Relaxed structures: InAs/In0.125Al0.625Ga0.25As0.4375Sb0.5625 on InP(001)

Each layer is strained to the substrate's lattice, and an alloy is one quasirandom cell.

Bulk In0.125Al0.625Ga0.25As0.4375Sb0.5625, strained in its (001) plane (10 Al, 7 As, 4 Ga, 2 In and 9 Sb atoms), relaxed in r2SCAN+rVV10:
32
Lattice="8.3226 0 0 0 8.3226 0 0 0 12.141" pbc="T T T"
Al 4.125 4.17 0.508
Al 4.04 8.319 0.624
Al 0.019 4.158 0.712
Al 0.157 0.003 0.832
Sb 6.215 8.268 2.138
As 2.146 0.019 2.241
Sb 6.175 4.21 2.162
Sb 2.134 4.139 2.264
Ga 2.091 6.356 3.697
Ga 2.157 1.96 3.785
Al 6.262 6.252 3.786
In 6.159 2.062 3.893
Sb 4.14 6.362 5.282
As 4.028 1.929 5.362
Sb 0.052 6.279 5.373
Sb 0.119 2.053 5.453
In 4.054 4.08 6.804
Al 4.126 0.07 6.941
Ga 0.145 4.181 6.965
Al 0.014 8.314 7.08
As 2.125 0.007 8.401
As 6.178 0.016 8.371
Sb 6.288 4.156 8.439
As 2.069 4.162 8.477
Ga 2.142 2.069 9.812
Al 2.178 6.263 9.783
Al 6.133 1.955 9.894
Al 6.125 6.376 9.883
Sb 0.02 2.029 11.339
As 4.111 2.047 11.319
Sb 0.037 6.293 11.322
As 4.106 6.282 11.31

A superlattice of the two layers (15 Al, 33 As, 6 Ga, 27 In and 15 Sb atoms), relaxed in r2SCAN:
96
Lattice="8.3226 0 0 0 8.3226 0 0 0 37.136" pbc="T T T"
In 4.132 0.052 0.825
In 4.108 4.104 0.786
In 0.043 4.19 0.839
In 0.01 8.297 0.87
As 6.223 4.145 2.34
As 6.221 0.01 2.391
As 2.092 4.164 2.436
As 2.086 8.314 2.436
In 6.219 6.224 3.938
In 2.073 2.077 3.995
In 6.246 2.092 3.965
In 2.099 6.24 4.005
As 4.168 2.081 5.547
As 8.303 6.236 5.525
As 8.312 2.082 5.555
As 4.178 6.236 5.564
In 4.167 0.002 7.124
In 4.164 4.153 7.129
In 8.318 4.168 7.118
In 8.317 8.312 7.111
As 2.077 4.16 8.691
As 6.245 4.159 8.696
As 2.077 8.318 8.689
As 6.246 8.319 8.693
In 2.079 2.079 10.266
In 6.245 2.077 10.261
In 2.081 6.238 10.268
In 6.244 6.24 10.263
As 4.169 2.081 11.835
As 8.318 2.082 11.837
As 4.168 6.236 11.836
As 8.319 6.235 11.839
In 4.187 4.159 13.413
In 8.306 4.157 13.417
In 4.171 8.319 13.402
In 8.318 8.322 13.401
As 2.083 0.002 14.954
As 2.087 4.153 14.951
As 6.245 4.163 15.028
As 6.245 8.315 14.986
In 2.092 2.081 16.521
In 2.078 6.236 16.504
In 6.241 2.056 16.578
In 6.253 6.261 16.596
As 0.035 2.065 18.129
As 4.12 6.261 18.131
As 4.139 2.06 18.153
As 0.052 6.25 18.152
Al 4.13 4.17 19.438
Al 0.126 0.011 19.497
Al 0.039 4.143 19.453
Al 4.06 8.312 19.518
Sb 6.268 8.266 20.944
As 2.079 0.022 21.001
Sb 6.239 4.209 20.978
Sb 2.091 4.135 21.091
Ga 2.056 6.372 22.475
Ga 2.125 1.945 22.574
Al 6.296 6.253 22.585
In 6.183 2.059 22.692
Sb 4.136 6.369 24.028
As 4.024 1.926 24.122
Sb 0.057 6.285 24.186
Sb 0.12 2.051 24.268
In 4.055 4.087 25.559
Al 4.125 0.067 25.7
Ga 0.15 4.186 25.757
Al 0.011 8.314 25.876
As 6.17 0.016 27.136
As 2.131 0.005 27.165
As 2.078 4.167 27.249
Sb 6.283 4.16 27.21
Al 2.177 6.269 28.546
Ga 2.144 2.065 28.566
Al 6.126 6.383 28.645
Al 6.134 1.952 28.653
Sb 0.023 2.017 30.097
As 4.11 2.045 30.061
Sb 0.038 6.312 30.087
As 4.106 6.291 30.056
Al 4.13 4.172 31.363
Al 4.035 0.003 31.503
Al 0.016 4.16 31.585
Al 0.165 0.01 31.763
Sb 6.166 4.208 33.013
Sb 6.189 8.283 33.026
Sb 2.146 4.143 33.105
As 2.179 0.028 33.158
Al 6.221 6.244 34.634
Ga 2.129 6.328 34.572
Ga 2.196 2.006 34.671
In 6.109 2.083 34.772
Sb 0.032 6.262 36.136
Sb 0.11 2.066 36.239
Sb 4.15 6.259 36.203
As 4.024 2.06 36.303
